Relaxed point defects in HfO2 (P21/c)

Each is one defect in a periodic cell, named by the atoms that it adds and removes. Nearby atoms may have rearranged, and its site needn't be the most stable one. Unless it was free, the lattice is the bulk crystal's, which may come from another functional.

Se in place of one Hf atom (Hf23O48Se, charge +2), loosely relaxed in r2SCAN:
72
Lattice="5.9795 -5.1809 -5.2321 5.9795 5.1809 -5.2321 3.3849 0 10.4436" pbc="T T T"
O 8.536 0.891 -7.063
Hf 10.147 -0.3 -6.714
Hf 7.363 2.347 -6.36
O 8.96 -1.773 -5.93
O 10.84 1.269 -5.439
O 11.293 -1.294 -5.108
O 6.203 -1.176 -5.135
O 6.252 4.319 -4.872
O 7.804 -3.724 -4.351
O 8.062 1.711 -4.442
Hf 9.773 2.766 -4.183
Hf 9.78 -2.402 -4.1
Hf 6.872 0.224 -3.704
Hf 11.998 0.207 -3.748
O 8.55 -0.942 -3.409
O 5.481 -4.002 -2.933
O 10.399 1.303 -2.799
O 5.322 1.376 -2.715
O 5.759 -1.378 -2.515
O 10.912 -1.359 -2.529
O 5.926 3.913 -2.468
O 7.596 -4.388 -1.866
O 12.689 0.895 -1.886
O 7.628 0.849 -1.816
O 2.503 0.895 -1.813
Hf 9.354 -0.22 -1.55
Hf 14.431 -0.106 -1.554
Hf 4.202 -0.207 -1.537
Hf 6.444 -2.754 -1.099
Hf 6.494 2.34 -1.051
O 3.033 -1.69 -0.769
O 8.174 -1.747 -0.836
O 8.172 3.468 -0.781
O 4.864 1.239 -0.095
O 9.991 1.256 -0.147
O 5.378 -1.286 0.105
O 10.487 -1.256 0.091
O 7.21 -3.504 0.72
O 7.199 1.7 0.8
O 12.32 1.683 0.76
Hf 8.907 -2.373 1.059
Hf 8.905 2.814 1.118
Hf 6.008 0.21 1.516
Hf 11.128 0.204 1.487
O 7.703 -0.902 1.81
Se 0.999 0.128 1.774
O 7.716 4.309 1.808
O 2.494 -0.856 1.859
O 12.828 -0.939 1.892
O 9.581 -3.861 2.398
O 4.411 1.304 2.5
O 9.596 1.312 2.467
O 4.828 -1.343 2.705
O 10.025 -1.34 2.706
O 10.017 3.851 2.806
O 6.769 0.92 3.37
Hf 8.463 -0.189 3.68
Hf 3.429 -0.232 3.776
Hf 5.566 -2.812 4.131
Hf 10.608 -2.829 4.074
Hf 5.627 2.397 4.136
O 7.196 -1.607 4.434
O 7.38 3.515 4.464
O 8.919 -3.664 4.826
O 4.055 1.266 5.076
O 9.149 1.374 5.083
O 4.49 -1.262 5.376
O 6.366 1.728 6.01
Hf 8.048 -2.371 6.217
Hf 8.05 2.833 6.316
Hf 5.187 0.223 6.743
O 6.856 -0.887 7.049

Se in place of one Hf atom (Hf23O48Se), loosely relaxed in r2SCAN:
72
Lattice="5.9795 -5.1809 -5.2321 5.9795 5.1809 -5.2321 3.3849 0 10.4436" pbc="T T T"
O 8.437 0.847 -7.015
Hf 10.186 -0.217 -6.777
Hf 7.275 2.408 -6.318
O 8.994 -1.74 -5.971
O 10.817 1.27 -5.292
O 6.173 3.848 -5.235
O 6.23 -1.262 -5.106
O 11.34 -1.242 -5.092
O 8.039 -3.528 -4.371
O 8.026 1.771 -4.389
Hf 9.769 2.749 -4.18
Hf 9.827 -2.323 -4.133
Hf 6.861 0.218 -3.713
Hf 12.01 0.22 -3.692
O 8.592 -0.877 -3.422
O 5.308 1.319 -2.745
O 10.418 1.332 -2.73
O 5.204 -3.746 -2.598
O 5.819 -1.286 -2.499
O 10.905 -1.32 -2.498
O 5.715 3.786 -2.438
O 7.663 -4.268 -1.932
O 12.755 0.912 -1.859
O 2.494 0.881 -1.797
O 7.626 0.887 -1.817
Hf 4.209 -0.2 -1.545
Hf 9.32 -0.213 -1.531
Hf 14.49 -0.206 -1.524
Hf 6.357 -2.75 -1.088
Hf 6.437 2.376 -1.11
O 3.052 -1.719 -0.793
O 8.139 -1.729 -0.834
O 8.165 3.514 -0.838
O 4.871 1.264 -0.118
O 9.983 1.268 -0.13
O 5.362 -1.262 0.108
O 10.438 -1.251 0.118
O 7.21 -3.522 0.703
O 7.19 1.729 0.787
O 12.297 1.705 0.786
Hf 8.884 -2.373 1.054
Hf 8.905 2.822 1.074
Hf 6.016 0.244 1.511
Hf 11.112 0.225 1.536
Se 1.26 0.326 1.68
O 7.689 -0.9 1.801
O 12.803 -0.884 1.826
O 2.648 -0.735 1.792
O 7.725 4.293 1.817
O 9.581 -3.846 2.428
O 4.441 1.345 2.49
O 9.527 1.346 2.477
O 4.881 -1.338 2.712
O 9.998 -1.334 2.721
O 10.066 3.855 2.672
O 6.749 0.896 3.388
Hf 8.452 -0.214 3.707
Hf 3.477 -0.224 3.765
Hf 5.596 -2.824 4.144
Hf 10.635 -2.795 4.089
Hf 5.603 2.403 4.155
O 7.246 -1.662 4.438
O 7.233 3.543 4.441
O 9.04 -3.798 4.96
O 9.119 1.232 5.099
O 4.022 1.262 5.092
O 4.514 -1.247 5.329
O 6.346 1.727 6.013
Hf 8.067 -2.421 6.309
Hf 8.083 2.868 6.303
Hf 5.189 0.226 6.744
O 6.877 -0.884 7.041

Se in place of one Hf atom (Hf23O48Se, charge -2), loosely relaxed in r2SCAN:
72
Lattice="5.9795 -5.1809 -5.2321 5.9795 5.1809 -5.2321 3.3849 0 10.4436" pbc="T T T"
O 8.413 0.81 -7.002
Hf 10.246 -0.197 -6.8
Hf 7.321 -2.803 -6.31
Hf 7.287 2.362 -6.32
O 9.017 -1.69 -6.009
O 10.836 1.245 -5.27
O 6.089 3.753 -5.215
O 6.221 -1.264 -5.111
O 11.367 -1.233 -5.086
O 8.019 1.789 -4.383
O 8.008 -3.251 -4.302
Hf 9.804 2.778 -4.162
Hf 4.693 -2.444 -4.101
Hf 9.8 -2.311 -4.14
Hf 6.867 0.205 -3.718
Hf 11.981 0.24 -3.68
O 8.638 -0.787 -3.431
O 5.302 1.257 -2.757
O 10.401 1.349 -2.7
O 5.081 -3.72 -2.559
O 5.845 -1.318 -2.516
O 10.899 -1.311 -2.484
O 5.616 3.686 -2.42
O 2.587 0.952 -1.875
O 7.596 0.859 -1.795
O 12.708 0.868 -1.793
O 7.631 -4.307 -1.561
Hf 4.232 -0.238 -1.553
Hf 9.311 -0.208 -1.513
Hf 14.441 -0.219 -1.527
Hf 6.421 -2.849 -1.114
Hf 6.411 2.363 -1.098
O 3.055 -1.756 -0.823
O 8.157 -1.714 -0.807
O 8.167 3.415 -0.849
O 4.843 1.263 -0.114
O 9.96 1.264 -0.11
O 5.359 -1.244 0.1
O 10.453 -1.247 0.13
O 7.156 1.739 0.83
O 12.262 1.731 0.813
O 7.129 -3.387 0.892
Se 1.35 0.152 0.9
Hf 8.879 -2.374 1.086
Hf 8.886 2.81 1.073
Hf 5.982 0.215 1.532
Hf 11.107 0.224 1.535
O 2.77 -0.736 1.729
O 12.792 -0.869 1.785
O 7.725 -0.841 1.797
O 7.734 4.335 1.793
O 9.579 -3.868 2.466
O 9.518 1.347 2.487
O 4.435 1.366 2.502
O 10.009 -1.357 2.735
O 4.926 -1.34 2.717
O 10.056 3.852 2.706
O 6.734 0.869 3.417
Hf 3.287 -0.165 3.722
Hf 8.447 -0.236 3.713
Hf 5.564 2.378 4.143
Hf 5.562 -2.79 4.151
O 7.253 -1.695 4.428
O 7.213 3.497 4.412
O 9.011 -3.834 4.995
O 9.115 1.203 5.1
O 4.01 1.267 5.124
O 4.471 -1.247 5.338
O 6.328 1.699 5.997
Hf 8.024 2.814 6.339
Hf 5.161 0.212 6.742
O 6.865 -0.903 7.034

Se in place of one Hf atom (Hf23O48Se, charge -1, atomic moments summing to 0.8 μB), loosely relaxed in r2SCAN:
72
Lattice="5.9795 -5.1809 -5.2321 5.9795 5.1809 -5.2321 3.3849 0 10.4436" pbc="T T T"
O 8.432 0.827 -7.014
Hf 10.235 -0.199 -6.804
Hf 7.291 -2.769 -6.357
Hf 7.288 2.374 -6.324
O 9.016 -1.71 -6.003
O 10.837 1.258 -5.288
O 6.133 3.796 -5.225
O 6.237 -1.27 -5.115
O 11.365 -1.23 -5.097
O 8.055 -3.391 -4.371
O 8.032 1.777 -4.39
Hf 9.807 2.763 -4.177
Hf 9.835 -2.312 -4.143
Hf 6.871 0.208 -3.714
Hf 11.999 0.241 -3.688
O 8.618 -0.844 -3.427
O 5.301 1.274 -2.75
O 10.415 1.344 -2.718
O 5.124 -3.737 -2.591
O 5.844 -1.317 -2.513
O 10.912 -1.311 -2.496
O 5.667 3.724 -2.447
O 2.514 0.881 -1.79
O 7.617 0.877 -1.815
O 12.729 0.888 -1.81
O 7.677 -4.258 -1.687
Hf 4.236 -0.227 -1.542
Hf 9.323 -0.206 -1.523
Hf 14.458 -0.213 -1.532
Hf 6.431 -2.836 -1.12
Hf 6.432 2.372 -1.109
O 3.039 -1.726 -0.8
O 8.151 -1.691 -0.802
O 8.17 3.455 -0.846
O 4.862 1.271 -0.12
O 9.974 1.274 -0.122
O 5.354 -1.24 0.102
O 10.459 -1.24 0.116
O 7.16 -3.42 0.835
O 7.172 1.737 0.813
O 12.282 1.731 0.797
Hf 8.883 -2.358 1.071
Hf 8.896 2.816 1.07
Se 1.298 0.202 1.198
Hf 5.996 0.228 1.524
Hf 11.116 0.234 1.525
O 7.71 -0.855 1.806
O 12.802 -0.87 1.792
O 2.72 -0.729 1.752
O 7.736 4.328 1.798
O 9.578 -3.84 2.453
O 4.445 1.368 2.496
O 9.526 1.352 2.482
O 4.892 -1.329 2.713
O 10.012 -1.327 2.717
O 10.056 3.855 2.694
O 6.739 0.88 3.418
Hf 8.448 -0.217 3.708
Hf 3.345 -0.159 3.75
Hf 5.573 -2.79 4.143
Hf 5.58 2.392 4.149
O 7.265 -1.688 4.427
O 7.233 3.507 4.423
O 9.076 -3.842 4.994
O 9.121 1.216 5.104
O 4.021 1.276 5.121
O 4.49 -1.237 5.34
O 6.331 1.717 6.027
Hf 8.073 -2.426 6.331
Hf 8.045 2.826 6.327
Hf 5.167 0.214 6.754
O 6.874 -0.89 7.04

Se in place of one Hf atom (Hf23O48Se, charge +1, atomic moments summing to 0.9 μB), loosely relaxed in r2SCAN:
72
Lattice="5.9795 -5.1809 -5.2321 5.9795 5.1809 -5.2321 3.3849 0 10.4436" pbc="T T T"
O 8.468 0.854 -7.024
Hf 10.184 -0.252 -6.764
Hf 7.297 2.382 -6.332
O 8.993 -1.765 -5.969
O 10.814 1.27 -5.338
O 6.166 3.909 -5.181
O 11.328 -1.257 -5.101
O 6.225 -1.247 -5.121
O 8.018 1.77 -4.392
O 7.97 -3.543 -4.341
Hf 9.77 2.744 -4.183
Hf 9.819 -2.351 -4.125
Hf 6.861 0.211 -3.709
Hf 12.003 0.212 -3.715
O 8.59 -0.887 -3.431
O 5.297 -3.821 -2.678
O 5.299 1.313 -2.731
O 10.412 1.317 -2.75
O 5.802 -1.317 -2.51
O 10.917 -1.337 -2.51
O 5.754 3.785 -2.452
O 7.633 -4.326 -1.909
O 12.736 0.899 -1.868
O 2.486 0.87 -1.792
O 7.619 0.86 -1.813
Hf 14.472 -0.166 -1.551
Hf 4.204 -0.207 -1.541
Hf 9.329 -0.218 -1.54
Hf 6.376 -2.746 -1.089
Hf 6.448 2.357 -1.096
O 8.157 -1.753 -0.849
O 3.042 -1.724 -0.792
O 8.17 3.487 -0.833
O 4.862 1.253 -0.107
O 9.983 1.257 -0.134
O 5.363 -1.272 0.101
O 10.458 -1.26 0.103
O 7.207 -3.518 0.705
O 7.186 1.722 0.797
O 12.305 1.693 0.777
Hf 8.89 -2.376 1.05
Hf 8.902 2.808 1.082
Hf 6.014 0.228 1.511
Hf 11.114 0.215 1.52
Se 1.21 0.29 1.709
O 7.696 -0.9 1.794
O 12.803 -0.903 1.841
O 2.626 -0.75 1.796
O 7.725 4.301 1.802
O 9.572 -3.85 2.423
O 4.432 1.331 2.501
O 9.546 1.333 2.479
O 4.871 -1.347 2.708
O 10.009 -1.339 2.712
O 10.05 3.848 2.702
O 6.751 0.889 3.391
Hf 8.458 -0.213 3.697
Hf 3.469 -0.241 3.77
Hf 5.584 -2.829 4.138
Hf 10.625 -2.802 4.081
Hf 5.602 2.387 4.146
O 7.243 -1.67 4.426
O 7.293 3.518 4.439
O 9.028 -3.794 4.947
O 4.029 1.251 5.089
O 9.123 1.26 5.098
O 4.511 -1.26 5.339
O 6.341 1.722 6.017
Hf 8.06 -2.41 6.277
Hf 8.057 2.836 6.339
Hf 5.181 0.213 6.75
O 6.869 -0.89 7.038

Se in place of one Hf atom (Hf23O48Se, charge +2), loosely relaxed in HSE06:
72
Lattice="5.9795 -5.1809 -5.2321 5.9795 5.1809 -5.2321 3.3849 0 10.4436" pbc="T T T"
O 8.551 0.895 -7.082
Hf 10.151 -0.307 -6.71
Hf 7.374 2.334 -6.37
O 8.954 -1.77 -5.914
O 10.844 1.273 -5.443
O 11.282 -1.293 -5.1
O 6.193 -1.166 -5.134
O 6.247 4.36 -4.822
O 8.077 1.691 -4.463
O 7.784 -3.766 -4.347
Hf 9.768 2.771 -4.181
Hf 9.779 -2.402 -4.097
Hf 6.878 0.227 -3.703
Hf 12.001 0.211 -3.744
O 8.544 -0.955 -3.395
O 5.508 -4.022 -2.961
O 10.406 1.3 -2.804
O 5.336 1.375 -2.721
O 5.748 -1.383 -2.512
O 10.903 -1.36 -2.523
O 5.932 3.934 -2.454
O 7.584 -4.395 -1.888
O 12.698 0.911 -1.9
O 2.513 0.907 -1.827
O 7.64 0.865 -1.833
Hf 9.353 -0.222 -1.551
Hf 14.431 -0.104 -1.555
Hf 4.199 -0.21 -1.539
Hf 6.444 -2.757 -1.097
Hf 6.498 2.34 -1.052
O 3.028 -1.683 -0.756
O 8.164 -1.735 -0.82
O 8.167 3.478 -0.764
O 10.003 1.256 -0.152
O 4.874 1.24 -0.1
O 5.371 -1.29 0.108
O 10.479 -1.259 0.095
O 7.217 -3.514 0.709
O 12.329 1.673 0.745
O 7.209 1.686 0.784
Hf 8.903 -2.371 1.058
Hf 8.902 2.817 1.117
Hf 6.01 0.213 1.515
Hf 11.136 0.203 1.484
O 7.694 -0.916 1.827
Se 0.988 0.127 1.782
O 7.708 4.298 1.825
O 12.82 -0.96 1.911
O 2.447 -0.867 1.873
O 9.591 -3.863 2.391
O 4.419 1.298 2.493
O 9.611 1.307 2.457
O 4.812 -1.344 2.708
O 10.017 -1.342 2.71
O 10.01 3.849 2.819
O 6.78 0.937 3.355
Hf 8.46 -0.188 3.676
Hf 3.42 -0.233 3.771
Hf 5.566 -2.813 4.132
Hf 10.609 -2.831 4.072
Hf 5.633 2.396 4.142
O 7.186 -1.591 4.45
O 7.377 3.533 4.482
O 8.913 -3.644 4.801
O 4.065 1.266 5.068
O 9.16 1.386 5.076
O 4.479 -1.259 5.38
O 6.381 1.719 5.998
Hf 8.05 -2.368 6.207
Hf 8.056 2.84 6.315
Hf 5.193 0.227 6.74
O 6.846 -0.902 7.064

Se in place of one Hf atom (Hf23O48Se, charge +1, atomic moments summing to 0.9 μB), loosely relaxed in HSE06:
72
Lattice="5.9795 -5.1809 -5.2321 5.9795 5.1809 -5.2321 3.3849 0 10.4436" pbc="T T T"
O 8.481 0.869 -7.047
Hf 10.19 -0.253 -6.77
Hf 7.316 2.363 -6.338
O 8.986 -1.751 -5.957
O 10.816 1.278 -5.343
O 11.318 -1.253 -5.095
O 6.214 -1.242 -5.118
O 6.165 3.938 -5.149
O 7.977 -3.571 -4.355
O 8.032 1.753 -4.411
Hf 9.771 2.748 -4.183
Hf 9.817 -2.349 -4.124
Hf 6.867 0.211 -3.707
Hf 12 0.218 -3.72
O 8.584 -0.901 -3.415
O 10.418 1.317 -2.753
O 5.329 -3.831 -2.696
O 5.306 1.298 -2.735
O 5.79 -1.315 -2.507
O 10.912 -1.335 -2.505
O 5.727 3.769 -2.439
O 7.638 -4.326 -1.927
O 12.736 0.91 -1.883
O 2.493 0.886 -1.806
O 7.627 0.872 -1.827
Hf 14.454 -0.152 -1.561
Hf 4.2 -0.209 -1.543
Hf 9.327 -0.219 -1.543
Hf 6.374 -2.748 -1.093
Hf 6.45 2.355 -1.096
O 3.031 -1.709 -0.777
O 8.146 -1.741 -0.838
O 8.165 3.496 -0.819
O 4.871 1.255 -0.111
O 9.989 1.259 -0.136
O 5.357 -1.274 0.101
O 10.452 -1.261 0.103
O 7.21 -3.525 0.693
O 7.191 1.714 0.789
O 12.314 1.677 0.762
Hf 8.885 -2.373 1.044
Hf 8.894 2.81 1.085
Hf 6.016 0.231 1.513
Hf 11.112 0.216 1.515
Se 1.225 0.29 1.706
O 7.69 -0.907 1.807
O 2.618 -0.758 1.813
O 7.714 4.298 1.811
O 12.787 -0.918 1.852
O 9.578 -3.846 2.415
O 4.442 1.329 2.498
O 9.556 1.33 2.473
O 4.869 -1.35 2.715
O 10 -1.337 2.714
O 10.031 3.848 2.725
O 6.759 0.899 3.38
Hf 8.452 -0.212 3.697
Hf 3.471 -0.242 3.77
Hf 5.586 -2.828 4.143
Hf 10.626 -2.799 4.079
Hf 5.615 2.392 4.147
O 7.235 -1.657 4.442
O 7.324 3.51 4.456
O 9.024 -3.78 4.926
O 4.044 1.251 5.083
O 9.136 1.278 5.092
O 4.499 -1.262 5.349
O 6.343 1.712 6.012
Hf 8.061 -2.413 6.277
Hf 8.036 2.823 6.361
Hf 5.179 0.211 6.756
O 6.856 -0.906 7.053

Se in place of one Hf atom (Hf23O48Se), loosely relaxed in HSE06:
72
Lattice="5.9795 -5.1809 -5.2321 5.9795 5.1809 -5.2321 3.3849 0 10.4436" pbc="T T T"
O 8.444 0.853 -7.03
Hf 10.187 -0.219 -6.782
Hf 7.275 2.406 -6.32
O 8.987 -1.734 -5.962
O 10.821 1.271 -5.295
O 6.164 3.842 -5.237
O 6.225 -1.265 -5.102
O 11.333 -1.241 -5.088
O 8.046 -3.544 -4.383
O 8.034 1.763 -4.403
Hf 9.776 2.749 -4.181
Hf 9.824 -2.323 -4.134
Hf 6.859 0.218 -3.71
Hf 12.011 0.225 -3.689
O 8.586 -0.885 -3.411
O 5.315 1.318 -2.747
O 10.425 1.331 -2.732
O 5.213 -3.744 -2.599
O 5.814 -1.287 -2.497
O 10.897 -1.319 -2.497
O 5.703 3.783 -2.436
O 7.665 -4.26 -1.94
O 12.762 0.918 -1.866
O 2.502 0.889 -1.806
O 7.633 0.896 -1.83
Hf 4.211 -0.201 -1.548
Hf 9.318 -0.211 -1.532
Hf 14.488 -0.204 -1.526
Hf 6.355 -2.748 -1.079
Hf 6.439 2.376 -1.111
O 3.046 -1.713 -0.784
O 8.133 -1.72 -0.822
O 8.16 3.522 -0.826
O 4.88 1.267 -0.121
O 9.991 1.27 -0.133
O 5.354 -1.26 0.109
O 10.43 -1.254 0.119
O 7.216 -3.53 0.694
O 7.195 1.723 0.778
O 12.305 1.696 0.776
Hf 8.88 -2.371 1.057
Hf 8.904 2.82 1.073
Hf 6.022 0.244 1.512
Hf 11.11 0.228 1.532
Se 1.268 0.326 1.685
O 7.684 -0.906 1.812
O 12.795 -0.887 1.832
O 2.644 -0.742 1.799
O 7.719 4.284 1.829
O 9.587 -3.844 2.425
O 4.449 1.342 2.488
O 9.533 1.345 2.475
O 4.876 -1.337 2.718
O 9.995 -1.333 2.725
O 10.056 3.858 2.676
O 6.756 0.904 3.381
Hf 8.45 -0.218 3.705
Hf 3.474 -0.225 3.763
Hf 5.599 -2.828 4.144
Hf 10.632 -2.797 4.087
Hf 5.607 2.405 4.154
O 7.24 -1.657 4.447
O 7.223 3.556 4.454
O 9.047 -3.8 4.963
O 9.129 1.231 5.095
O 4.031 1.262 5.088
O 4.506 -1.246 5.333
O 6.351 1.719 6.001
Hf 8.064 -2.417 6.306
Hf 8.078 2.867 6.304
Hf 5.189 0.23 6.75
O 6.869 -0.891 7.052

Se in place of one Hf atom (Hf23O48Se, charge -1, atomic moments summing to 0.8 μB), loosely relaxed in HSE06:
72
Lattice="5.9795 -5.1809 -5.2321 5.9795 5.1809 -5.2321 3.3849 0 10.4436" pbc="T T T"
O 8.434 0.837 -7.026
Hf 10.228 -0.199 -6.808
Hf 7.286 -2.771 -6.36
Hf 7.285 2.375 -6.321
O 9.007 -1.708 -5.985
O 10.846 1.262 -5.286
O 6.12 3.781 -5.237
O 6.232 -1.279 -5.11
O 11.36 -1.229 -5.092
O 8.077 -3.435 -4.382
O 8.04 1.767 -4.399
Hf 9.81 2.763 -4.185
Hf 9.843 -2.305 -4.144
Hf 6.872 0.206 -3.713
Hf 12.005 0.246 -3.683
O 8.609 -0.863 -3.413
O 5.309 1.27 -2.753
O 10.424 1.344 -2.722
O 5.126 -3.735 -2.585
O 5.837 -1.315 -2.511
O 10.904 -1.309 -2.494
O 5.647 3.715 -2.44
O 2.515 0.888 -1.798
O 7.624 0.887 -1.827
O 12.736 0.898 -1.819
O 7.691 -4.243 -1.689
Hf 4.234 -0.228 -1.546
Hf 9.322 -0.205 -1.525
Hf 14.46 -0.216 -1.531
Hf 6.434 -2.838 -1.118
Hf 6.432 2.369 -1.108
O 3.035 -1.719 -0.79
O 8.146 -1.679 -0.792
O 8.164 3.466 -0.839
O 4.872 1.272 -0.123
O 9.98 1.277 -0.126
O 5.345 -1.239 0.103
O 10.45 -1.237 0.12
O 7.164 -3.424 0.828
O 7.177 1.731 0.802
O 12.289 1.719 0.785
Hf 8.88 -2.354 1.068
Hf 8.894 2.82 1.067
Se 1.321 0.208 1.205
Hf 5.998 0.231 1.526
Hf 11.115 0.238 1.527
O 7.703 -0.862 1.817
O 12.794 -0.876 1.803
O 2.705 -0.716 1.751
O 7.731 4.32 1.809
O 9.586 -3.837 2.448
O 4.454 1.369 2.493
O 9.53 1.353 2.478
O 4.88 -1.328 2.712
O 10.003 -1.328 2.72
O 10.048 3.857 2.694
O 6.746 0.89 3.407
Hf 8.445 -0.22 3.708
Hf 3.346 -0.155 3.754
Hf 5.574 -2.79 4.144
Hf 5.582 2.392 4.153
O 7.258 -1.68 4.436
O 7.218 3.524 4.436
O 9.086 -3.839 4.989
O 9.132 1.207 5.101
O 4.029 1.278 5.12
O 4.482 -1.235 5.342
O 6.338 1.706 6.015
Hf 8.073 -2.43 6.33
Hf 8.043 2.828 6.324
Hf 5.169 0.216 6.758
O 6.869 -0.901 7.052

Se in place of one Hf atom (Hf23O48Se, charge -2), loosely relaxed in HSE06:
72
Lattice="5.9795 -5.1809 -5.2321 5.9795 5.1809 -5.2321 3.3849 0 10.4436" pbc="T T T"
O 8.414 0.822 -7.018
Hf 10.237 -0.195 -6.804
Hf 7.315 -2.798 -6.318
Hf 7.282 2.365 -6.316
O 9.007 -1.68 -5.994
O 10.847 1.247 -5.267
O 6.075 3.737 -5.232
O 6.217 -1.274 -5.106
O 11.362 -1.233 -5.081
O 8.027 1.777 -4.392
O 8.031 -3.292 -4.32
Hf 9.804 2.778 -4.168
Hf 4.695 -2.45 -4.104
Hf 9.805 -2.304 -4.142
Hf 6.866 0.204 -3.714
Hf 11.987 0.245 -3.677
O 8.627 -0.808 -3.416
O 5.306 1.253 -2.76
O 10.41 1.349 -2.705
O 5.084 -3.717 -2.552
O 5.838 -1.318 -2.512
O 10.892 -1.31 -2.483
O 5.594 3.674 -2.412
O 2.579 0.95 -1.873
O 7.603 0.87 -1.805
O 12.716 0.879 -1.802
O 7.645 -4.294 -1.558
Hf 4.228 -0.241 -1.555
Hf 9.31 -0.207 -1.516
Hf 14.444 -0.223 -1.526
Hf 6.424 -2.85 -1.109
Hf 6.412 2.359 -1.097
O 3.056 -1.759 -0.815
O 8.153 -1.703 -0.797
O 8.162 3.425 -0.842
O 4.852 1.263 -0.117
O 9.968 1.268 -0.115
O 5.348 -1.241 0.105
O 10.444 -1.243 0.132
O 7.16 1.732 0.82
O 12.273 1.719 0.798
O 7.135 -3.39 0.886
Se 1.38 0.156 0.908
Hf 8.876 -2.369 1.081
Hf 8.884 2.813 1.068
Hf 5.983 0.219 1.536
Hf 11.107 0.23 1.535
O 2.758 -0.728 1.732
O 12.784 -0.874 1.794
O 7.717 -0.848 1.808
O 7.73 4.326 1.804
O 9.585 -3.862 2.457
O 9.521 1.349 2.483
O 4.443 1.368 2.499
O 10 -1.354 2.737
O 4.919 -1.338 2.718
O 10.046 3.852 2.704
O 6.741 0.881 3.408
Hf 3.29 -0.162 3.726
Hf 8.445 -0.237 3.714
Hf 5.565 2.378 4.146
Hf 5.564 -2.79 4.151
O 7.248 -1.687 4.435
O 7.195 3.517 4.426
O 9.03 -3.829 4.981
O 9.126 1.191 5.098
O 4.019 1.27 5.124
O 4.465 -1.246 5.341
O 6.333 1.689 5.988
Hf 8.021 2.817 6.335
Hf 5.162 0.213 6.748
O 6.859 -0.914 7.046
